Relaxed structures from a DFT study of AlMe2Cl adsorbed on α-quartz SiO2(10-10) with 7.6 vicinal silanols per nm²

They can include metastable forms and reference structures, such as a clean host or a free molecule. Learned potentials proposed many of the starting structures, and made any amorphous part.

A slab (AlC2ClH26O70Si30), relaxed in r2SCAN+rVV10 with the first 50 atoms held:
130
Lattice="11.1211 0 0 0.9374 11.7659 0 0 0 30" pbc="T T F"
O 2.27 1.44 5
O 9.13 3.794 5
O 4.869 6.147 5
O 11.729 8.5 5
O 7.468 10.853 5
H 1.326 1.627 5.058
H 8.186 3.98 5.058
H 3.925 6.333 5.058
H 10.785 8.686 5.058
H 6.524 11.04 5.058
H 9.507 0.821 5.15
H 5.245 3.174 5.15
H 0.985 5.527 5.15
H 7.845 7.88 5.15
H 3.584 10.234 5.15
O 10.154 1.363 5.607
O 5.894 3.716 5.607
O 1.633 6.069 5.607
O 8.493 8.422 5.607
O 4.232 10.776 5.607
Si 2.844 0.477 6.166
Si 9.704 2.83 6.166
Si 5.443 5.183 6.166
Si 1.182 7.536 6.166
Si 8.042 9.889 6.166
O 4.239 1.069 6.729
O 11.099 3.422 6.729
O 6.838 5.776 6.729
O 2.577 8.129 6.729
O 9.437 10.482 6.729
O 1.736 0.404 7.335
O 8.596 2.757 7.335
O 4.335 5.111 7.335
O 11.195 7.464 7.335
O 6.935 9.817 7.335
O 6.589 1.14 7.897
O 2.328 3.493 7.897
O 9.188 5.846 7.897
O 4.928 8.199 7.897
O 11.788 10.553 7.897
Si 5.005 1.33 8.123
Si 0.744 3.684 8.123
Si 7.604 6.037 8.123
Si 3.343 8.39 8.123
Si 10.203 10.743 8.123
Si 8.002 1.723 8.425
Si 3.741 4.076 8.425
Si 10.601 6.429 8.425
Si 6.34 8.782 8.425
Si 2.079 11.135 8.425
O 9.004 0.482 8.653
O 4.744 2.836 8.652
O 0.485 5.189 8.652
O 7.343 7.542 8.651
O 3.083 9.895 8.653
O 4.459 0.285 9.227
O 11.281 2.629 9.196
O 7.054 4.993 9.23
O 2.789 7.335 9.207
O 9.649 9.694 9.22
O 0.934 0.153 9.815
O 7.789 2.507 9.82
O 3.556 4.862 9.82
O 10.404 7.211 9.817
O 6.155 9.573 9.818
Si 0.573 1.622 10.383
Si 7.496 3.983 10.408
Si 3.251 6.345 10.388
Si 10.079 8.683 10.4
Si 5.818 11.04 10.411
O 1.891 2.219 11.102
O 8.839 4.543 11.109
O 4.607 6.931 11.06
O 11.415 9.253 11.113
O 7.139 11.62 11.154
O 10.445 1.494 11.392
O 2.04 6.259 11.441
O 8.843 8.56 11.428
O 4.565 10.909 11.417
O 6.259 3.875 11.455
O 4.26 2.251 12.241
O 11.204 4.685 12.273
O 6.916 7.007 12.37
O 2.634 9.346 12.366
O 9.474 11.74 12.416
Si 6.948 0.186 12.549
Si 2.683 2.538 12.464
Si 9.615 4.888 12.487
Si 5.333 7.265 12.463
Si 1.047 9.593 12.501
Si 5.683 2.919 12.617
Si 10.008 0.608 12.681
Si 1.521 5.323 12.657
Si 8.373 7.654 12.69
Si 4.079 10.017 12.681
O 2.549 4.093 12.862
O 9.395 6.427 12.904
O 5.107 8.791 12.904
O 11.969 11.145 12.874
O 6.704 1.734 12.957
O 9.084 3.884 13.645
O 4.742 6.255 13.621
O 2.155 1.589 13.683
O 11.614 8.63 13.7
O 7.35 10.962 13.728
H 5.21 4.813 13.801
H 2.82 0.012 14.022
O 10.192 1.496 14.013
H 1.231 1.662 13.975
H 9.772 2.386 14.001
O 5.524 3.859 13.962
O 1.61 6.169 14.028
H 3.85 6.383 13.982
H 1.182 7.049 14.041
O 8.5 8.532 14.036
H 10.694 8.714 13.995
O 4.178 10.895 14.029
H 8.059 9.405 14.051
H 6.479 11.112 14.124
H 8.612 4.207 14.45
H 4.839 1.177 15.534
H 6.599 1.18 15.74
Al 5.648 3.586 15.867
H 3.251 4.512 16.021
C 5.67 1.645 16.077
Cl 7.602 4.552 16.194
H 4.413 5.771 16.448
C 4.197 4.702 16.539
H 5.537 1.368 17.127
H 4.01 4.516 17.6

A slab (AlC2ClH26O70Si30), relaxed in r2SCAN+rVV10 with the first 50 atoms held:
130
Lattice="11.1211 0 0 0.9374 11.7659 0 0 0 30" pbc="T T F"
O 2.27 1.44 5
O 9.13 3.794 5
O 4.869 6.147 5
O 11.729 8.5 5
O 7.468 10.853 5
H 1.326 1.627 5.058
H 8.186 3.98 5.058
H 3.925 6.333 5.058
H 10.785 8.686 5.058
H 6.524 11.04 5.058
H 9.507 0.821 5.15
H 5.245 3.174 5.15
H 0.985 5.527 5.15
H 7.845 7.88 5.15
H 3.584 10.234 5.15
O 10.154 1.363 5.607
O 5.894 3.716 5.607
O 1.633 6.069 5.607
O 8.493 8.422 5.607
O 4.232 10.776 5.607
Si 2.844 0.477 6.166
Si 9.704 2.83 6.166
Si 5.443 5.183 6.166
Si 1.182 7.536 6.166
Si 8.042 9.889 6.166
O 4.239 1.069 6.729
O 11.099 3.422 6.729
O 6.838 5.776 6.729
O 2.577 8.129 6.729
O 9.437 10.482 6.729
O 1.736 0.404 7.335
O 8.596 2.757 7.335
O 4.335 5.111 7.335
O 11.195 7.464 7.335
O 6.935 9.817 7.335
O 6.589 1.14 7.897
O 2.328 3.493 7.897
O 9.188 5.846 7.897
O 4.928 8.199 7.897
O 11.788 10.553 7.897
Si 5.005 1.33 8.123
Si 0.744 3.684 8.123
Si 7.604 6.037 8.123
Si 3.343 8.39 8.123
Si 10.203 10.743 8.123
Si 8.002 1.723 8.425
Si 3.741 4.076 8.425
Si 10.601 6.429 8.425
Si 6.34 8.782 8.425
Si 2.079 11.135 8.425
O 9.005 0.483 8.651
O 4.745 2.835 8.653
O 0.482 5.188 8.651
O 7.344 7.542 8.652
O 3.082 9.895 8.655
O 4.424 0.273 9.194
O 11.32 2.639 9.231
O 7.05 4.982 9.206
O 2.772 7.338 9.209
O 9.668 9.701 9.238
O 0.933 0.154 9.821
O 7.817 2.51 9.819
O 3.537 4.857 9.816
O 10.407 7.217 9.819
O 6.136 9.565 9.816
Si 0.647 1.633 10.408
Si 7.506 3.993 10.389
Si 3.202 6.33 10.392
Si 10.095 8.687 10.421
Si 5.8 11.041 10.378
O 1.992 2.19 11.109
O 8.854 4.572 11.079
O 4.533 6.916 11.094
O 11.441 9.247 11.136
O 7.135 11.638 11.066
O 6.28 3.904 11.425
O 1.97 6.198 11.423
O 4.576 10.935 11.417
O 10.532 1.532 11.457
O 8.869 8.573 11.461
O 9.48 11.661 12.245
O 4.345 2.333 12.306
O 6.901 6.97 12.26
Si 6.964 0.19 12.444
O 11.163 4.653 12.377
O 2.653 9.399 12.36
Si 2.753 2.533 12.496
Si 9.58 4.907 12.482
Si 5.327 7.234 12.462
Si 1.066 9.606 12.521
Si 9.966 0.565 12.611
Si 5.792 2.971 12.655
Si 1.501 5.299 12.691
Si 8.321 7.655 12.684
Si 4.12 10.017 12.674
O 6.829 1.745 12.837
O 2.52 4.07 12.916
O 9.342 6.426 12.933
O 5.137 8.782 12.862
O 11.937 11.151 12.937
O 2.215 1.517 13.642
O 9.006 3.882 13.638
O 4.792 6.264 13.666
O 11.633 8.631 13.706
O 7.346 11.02 13.66
H 9.494 2.45 13.819
H 2.913 0.008 14.007
O 9.811 1.493 13.968
O 5.917 3.817 14.025
H 8.1 3.99 13.975
H 5.496 4.701 14.035
O 1.624 6.185 14.032
H 3.88 6.358 13.98
H 1.186 7.06 14.034
O 8.256 8.493 14.049
H 7.892 9.398 14.008
O 4.269 10.885 14.026
H 6.426 11.118 13.956
H 11.119 9.034 14.421
H 1.746 1.813 14.454
H 10.016 10.524 15.242
H 11.748 10.501 15.713
Al 9.882 1.122 15.85
C 10.765 10.928 15.937
H 7.509 2.088 16.069
Cl 0.755 1.947 16.273
H 8.709 3.321 16.465
C 8.471 2.258 16.565
H 10.48 10.572 16.93
H 8.308 2.079 17.631

A slab (AlC2ClH26O70Si30), relaxed in r2SCAN+rVV10 with the first 50 atoms held:
130
Lattice="11.1211 0 0 0.9374 11.7659 0 0 0 30" pbc="T T F"
O 2.27 1.44 5
O 9.13 3.794 5
O 4.869 6.147 5
O 11.729 8.5 5
O 7.468 10.853 5
H 1.326 1.627 5.058
H 8.186 3.98 5.058
H 3.925 6.333 5.058
H 10.785 8.686 5.058
H 6.524 11.04 5.058
H 9.507 0.821 5.15
H 5.245 3.174 5.15
H 0.985 5.527 5.15
H 7.845 7.88 5.15
H 3.584 10.234 5.15
O 10.154 1.363 5.607
O 5.894 3.716 5.607
O 1.633 6.069 5.607
O 8.493 8.422 5.607
O 4.232 10.776 5.607
Si 2.844 0.477 6.166
Si 9.704 2.83 6.166
Si 5.443 5.183 6.166
Si 1.182 7.536 6.166
Si 8.042 9.889 6.166
O 4.239 1.069 6.729
O 11.099 3.422 6.729
O 6.838 5.776 6.729
O 2.577 8.129 6.729
O 9.437 10.482 6.729
O 1.736 0.404 7.335
O 8.596 2.757 7.335
O 4.335 5.111 7.335
O 11.195 7.464 7.335
O 6.935 9.817 7.335
O 6.589 1.14 7.897
O 2.328 3.493 7.897
O 9.188 5.846 7.897
O 4.928 8.199 7.897
O 11.788 10.553 7.897
Si 5.005 1.33 8.123
Si 0.744 3.684 8.123
Si 7.604 6.037 8.123
Si 3.343 8.39 8.123
Si 10.203 10.743 8.123
Si 8.002 1.723 8.425
Si 3.741 4.076 8.425
Si 10.601 6.429 8.425
Si 6.34 8.782 8.425
Si 2.079 11.135 8.425
O 9.004 0.482 8.654
O 4.743 2.836 8.652
O 0.483 5.189 8.652
O 7.345 7.542 8.652
O 3.082 9.895 8.65
O 4.454 0.283 9.222
O 11.316 2.638 9.224
O 7.02 4.983 9.197
O 2.794 7.346 9.231
O 9.65 9.688 9.207
O 0.956 0.16 9.817
O 7.792 2.507 9.815
O 3.525 4.859 9.819
O 10.415 7.213 9.821
O 6.144 9.566 9.817
Si 0.614 1.626 10.407
Si 7.424 3.974 10.386
Si 3.234 6.336 10.409
Si 10.118 8.698 10.387
Si 5.815 11.036 10.403
O 8.738 4.569 11.115
O 4.578 6.89 11.11
O 11.478 9.283 11.053
O 7.147 11.604 11.128
O 1.93 2.207 11.156
O 10.475 1.489 11.405
O 6.169 3.84 11.387
O 8.912 8.616 11.446
O 4.57 10.915 11.419
O 1.996 6.231 11.457
O 11.117 4.608 12.238
O 6.948 7.039 12.259
O 4.263 2.32 12.43
O 2.656 9.357 12.382
O 9.486 11.709 12.391
Si 6.959 0.185 12.517
Si 9.541 4.891 12.469
Si 5.361 7.248 12.48
Si 1.073 9.613 12.462
Si 2.673 2.535 12.554
Si 1.42 5.273 12.617
Si 10.003 0.603 12.678
Si 5.733 2.965 12.684
Si 8.383 7.678 12.657
Si 4.114 10.011 12.689
O 6.76 1.739 12.884
O 9.406 6.445 12.868
O 5.149 8.792 12.884
O 11.966 11.14 12.896
O 2.439 4.086 12.953
O 11.584 8.604 13.611
O 2.126 1.548 13.73
O 9.026 3.937 13.691
O 4.834 6.268 13.662
O 7.346 10.99 13.717
H 0.927 7.153 13.802
O 10.147 1.489 14.019
H 1.211 1.63 14.041
H 9.721 2.371 14.023
O 5.914 3.863 14.009
H 8.102 4.003 13.983
H 5.499 4.755 13.999
O 1.26 6.208 13.967
O 8.465 8.524 14.028
H 10.684 8.737 13.954
H 8.035 9.403 14.041
O 4.254 10.892 14.031
H 6.42 11.063 14.002
H 3.806 11.761 14.054
H 4.37 6.665 14.441
H 2.992 3.892 15.692
H 1.274 3.506 15.812
Al 1.573 6.053 15.87
Cl 3.294 7.433 15.978
C 2.054 4.189 16.168
H 10.179 6.402 16.244
H 11.018 7.944 16.4
C 11.093 6.875 16.618
H 2.166 3.99 17.239
H 11.067 6.782 17.708

A slab (AlC2ClH26O70Si30), relaxed in r2SCAN+rVV10 with the first 50 atoms held:
130
Lattice="11.1211 0 0 0.9374 11.7659 0 0 0 30" pbc="T T F"
O 2.27 1.44 5
O 9.13 3.794 5
O 4.869 6.147 5
O 11.729 8.5 5
O 7.468 10.853 5
H 1.326 1.627 5.058
H 8.186 3.98 5.058
H 3.925 6.333 5.058
H 10.785 8.686 5.058
H 6.524 11.04 5.058
H 9.507 0.821 5.15
H 5.245 3.174 5.15
H 0.985 5.527 5.15
H 7.845 7.88 5.15
H 3.584 10.234 5.15
O 10.154 1.363 5.607
O 5.894 3.716 5.607
O 1.633 6.069 5.607
O 8.493 8.422 5.607
O 4.232 10.776 5.607
Si 2.844 0.477 6.166
Si 9.704 2.83 6.166
Si 5.443 5.183 6.166
Si 1.182 7.536 6.166
Si 8.042 9.889 6.166
O 4.239 1.069 6.729
O 11.099 3.422 6.729
O 6.838 5.776 6.729
O 2.577 8.129 6.729
O 9.437 10.482 6.729
O 1.736 0.404 7.335
O 8.596 2.757 7.335
O 4.335 5.111 7.335
O 11.195 7.464 7.335
O 6.935 9.817 7.335
O 6.589 1.14 7.897
O 2.328 3.493 7.897
O 9.188 5.846 7.897
O 4.928 8.199 7.897
O 11.788 10.553 7.897
Si 5.005 1.33 8.123
Si 0.744 3.684 8.123
Si 7.604 6.037 8.123
Si 3.343 8.39 8.123
Si 10.203 10.743 8.123
Si 8.002 1.723 8.425
Si 3.741 4.076 8.425
Si 10.601 6.429 8.425
Si 6.34 8.782 8.425
Si 2.079 11.135 8.425
O 4.743 2.835 8.649
O 9.007 0.482 8.652
O 0.483 5.189 8.653
O 7.343 7.543 8.652
O 3.082 9.895 8.653
O 4.457 0.287 9.232
O 11.313 2.629 9.208
O 7.052 4.99 9.222
O 2.793 7.344 9.223
O 9.62 9.689 9.198
O 0.956 0.153 9.821
O 7.807 2.508 9.817
O 3.555 4.866 9.817
O 10.39 7.213 9.815
O 6.124 9.565 9.819
Si 0.658 1.639 10.387
Si 7.474 3.977 10.404
Si 3.211 6.332 10.407
Si 10.024 8.68 10.386
Si 5.836 11.042 10.41
O 2.018 2.221 11.055
O 8.804 4.546 11.134
O 11.339 9.274 11.115
O 7.184 11.594 11.108
O 4.525 6.914 11.157
O 10.572 1.556 11.444
O 6.225 3.854 11.416
O 1.95 6.192 11.404
O 8.77 8.547 11.39
O 4.601 10.939 11.46
O 2.598 9.318 12.233
O 9.549 11.745 12.267
O 4.316 2.296 12.388
O 11.143 4.652 12.394
O 6.86 7.026 12.425
Si 7.024 0.19 12.48
Si 2.732 2.551 12.466
Si 9.554 4.893 12.522
Si 1.023 9.599 12.467
Si 5.271 7.24 12.554
Si 4.022 9.98 12.618
Si 10.048 0.619 12.657
Si 5.774 2.951 12.689
Si 1.479 5.308 12.679
Si 8.328 7.673 12.685
O 6.813 1.735 12.879
O 2.502 4.079 12.899
O 9.355 6.447 12.89
O 0.888 11.153 12.866
O 5.038 8.792 12.953
O 2.119 1.542 13.614
O 9.006 3.93 13.722
O 4.726 6.253 13.73
O 11.633 8.645 13.691
O 7.425 10.982 13.665
H 2.584 0.088 13.807
H 1.216 1.675 13.949
O 10.138 1.468 14.027
H 9.704 2.346 14.041
O 5.921 3.834 14.03
H 8.08 3.999 14.005
O 1.627 6.196 14.019
H 3.808 6.329 14.036
H 1.203 7.078 14.021
O 8.499 8.571 14.012
H 10.712 8.716 13.99
H 8.08 9.462 14.002
O 3.861 10.911 13.97
H 5.471 4.702 14.055
H 6.966 11.394 14.439
H 5.738 8.67 15.671
Cl 4.942 0.452 15.943
H 4.048 8.198 15.853
Al 4.217 10.764 15.866
C 4.801 8.93 16.17
H 1.474 0.779 16.353
H 1.703 10.932 16.363
C 2.592 11.506 16.645
H 4.955 8.762 17.24
H 2.633 11.499 17.738
